Relaxed point defects in NiMgSb2 (P-3m1)

Each is one defect in a periodic cell, named by the atoms that it adds and removes. Nearby atoms may have rearranged, and its site needn't be the most stable one. Unless it was free, the lattice is the bulk crystal's, which may come from another functional.

One Mg vacancy (Mg11Ni12Sb24), relaxed in r2SCAN:
47
Lattice="8.3215 0 -5.645 -4.1608 7.2067 -5.645 4.1608 7.2067 5.645" pbc="T T T"
Mg 6.183 3.654 -8.481
Mg 0.073 7.232 -8.481
Mg 6.226 10.734 -8.481
Sb 4.152 4.92 -6.73
Sb 6.145 8.342 -6.73
Sb 2.185 8.357 -6.73
Ni 2.068 3.635 -5.637
Ni 6.241 3.603 -5.645
Ni 0 7.207 -5.645
Ni 8.3 7.18 -5.637
Ni 2.114 10.805 -5.637
Ni 6.241 10.81 -5.645
Ni 4.161 7.207 -5.51
Sb 8.33 2.286 -4.56
Sb 4.167 2.453 -4.592
Sb -2.185 6.056 -4.56
Sb 0.041 9.579 -4.592
Sb 8.275 9.589 -4.592
Sb 6.337 13.277 -4.56
Sb 2.051 6.012 -4.508
Sb 6.25 5.977 -4.508
Sb 4.181 9.631 -4.508
Mg 2.08 3.603 -2.822
Mg 6.3 3.553 -2.809
Mg -0.073 7.181 -2.809
Mg 4.161 7.207 -2.79
Mg 8.322 7.207 -2.822
Mg 2.08 10.81 -2.822
Mg 6.256 10.886 -2.809
Sb 2.11 1.195 -1.137
Sb -0.006 4.754 -1.053
Sb 4.189 4.79 -1.091
Sb 8.368 4.825 -1.053
Sb 2.054 8.391 -1.091
Sb 6.24 8.44 -1.091
Sb 10.393 8.436 -1.137
Sb -0.02 11.989 -1.137
Sb 4.12 12.041 -1.053
Ni 2.093 3.572 -0.008
Ni 4.161 7.207 0
Ni 8.343 7.233 -0.008
Ni 2.047 10.815 -0.008
Sb 2.082 5.974 1.091
Sb 6.268 6.023 1.091
Sb 4.133 9.624 1.091
Mg 4.161 7.207 2.79
Ni 4.161 7.207 5.51

One Ni vacancy (Mg12Ni11Sb24), relaxed in r2SCAN:
47
Lattice="8.3215 0 -5.645 -4.1608 7.2067 -5.645 4.1608 7.2067 5.645" pbc="T T T"
Mg 4.161 7.207 -8.569
Sb 4.156 4.816 -6.747
Sb 2.093 8.406 -6.747
Sb 6.233 8.398 -6.747
Ni 4.161 7.207 -5.661
Ni 2.08 3.603 -5.645
Ni 6.245 3.622 -5.65
Ni 0.015 7.194 -5.65
Ni 6.223 10.804 -5.65
Sb 4.175 2.412 -4.561
Sb 2.096 5.996 -4.563
Sb 6.241 6.024 -4.563
Sb 0.001 9.592 -4.561
Sb 4.145 9.6 -4.563
Sb 8.306 9.617 -4.561
Sb 8.333 2.417 -4.547
Sb -2.073 5.988 -4.547
Sb 6.223 13.215 -4.547
Mg 4.161 0 -2.822
Mg -2.08 3.603 -2.822
Mg 2.108 3.587 -2.816
Mg 6.269 3.619 -2.829
Mg 0 7.175 -2.829
Mg 4.161 7.207 -2.822
Mg 8.321 7.239 -2.816
Mg 2.053 10.794 -2.816
Mg 6.213 10.826 -2.829
Sb 2.099 1.198 -1.098
Sb 0.015 4.797 -1.084
Sb 4.176 4.813 -1.082
Sb 8.321 4.822 -1.084
Sb 2.08 8.39 -1.082
Sb 6.225 8.417 -1.082
Sb 10.395 8.425 -1.098
Sb -0.012 11.996 -1.098
Sb 4.146 12.002 -1.084
Ni 2.099 3.61 0.005
Ni 6.241 3.603 0
Ni 0 7.207 0
Ni 4.161 7.207 0.016
Ni 8.307 7.219 0.005
Ni 2.077 10.791 0.005
Sb 2.088 6.016 1.102
Sb 6.228 6.007 1.102
Sb 4.166 9.597 1.102
Mg 2.08 3.603 2.822
Mg 4.161 7.207 2.924

One Sb vacancy (Mg12Ni12Sb23), relaxed in r2SCAN:
47
Lattice="8.3215 0 -5.645 -4.1608 7.2067 -5.645 4.1608 7.2067 5.645" pbc="T T T"
Mg 4.106 7.295 -8.504
Mg 6.166 10.701 -8.456
Sb 4.078 4.876 -6.848
Sb 2.065 8.534 -6.756
Sb 6.233 8.318 -6.686
Ni 6.103 3.676 -5.856
Ni 2.08 3.63 -5.655
Ni -0.017 7.213 -5.617
Ni 4.14 7.198 -5.642
Ni 8.342 7.155 -5.604
Ni 6.212 10.756 -5.634
Ni 8.27 14.309 -5.64
Ni 2.08 10.806 -5.524
Mg 8.155 2.477 -4.743
Sb -2.13 5.998 -4.553
Sb 2.091 6.036 -4.585
Sb 6.167 13.174 -4.584
Sb 4.254 2.494 -4.55
Sb 6.241 5.862 -4.535
Sb -0.012 9.58 -4.503
Sb 4.151 9.565 -4.528
Sb 8.298 9.57 -4.545
Mg 4.093 0.115 -2.779
Mg 2.13 3.619 -2.811
Mg -0.005 7.111 -2.787
Mg 4.226 7.158 -2.8
Mg 8.357 7.153 -2.801
Mg 2.075 10.779 -2.784
Mg 6.195 10.797 -2.824
Sb 8.24 4.722 -1.105
Sb 4.281 4.759 -1.1
Sb 2.097 8.359 -1.077
Sb -0.051 11.946 -1.114
Sb 4.126 12.041 -1.083
Sb 1.988 1.238 -0.956
Sb 0.016 4.726 -1.02
Sb 6.291 8.428 -1.046
Sb 10.413 8.422 -1.024
Ni 2.162 3.629 0.015
Ni 4.198 7.201 0.019
Ni 8.305 7.208 0.029
Ni 2.055 10.787 0.004
Sb 2.138 5.952 1.075
Sb 6.248 6.006 1.141
Sb 4.176 9.616 1.088
Mg 2.06 10.799 2.793
Mg 4.158 7.205 2.856
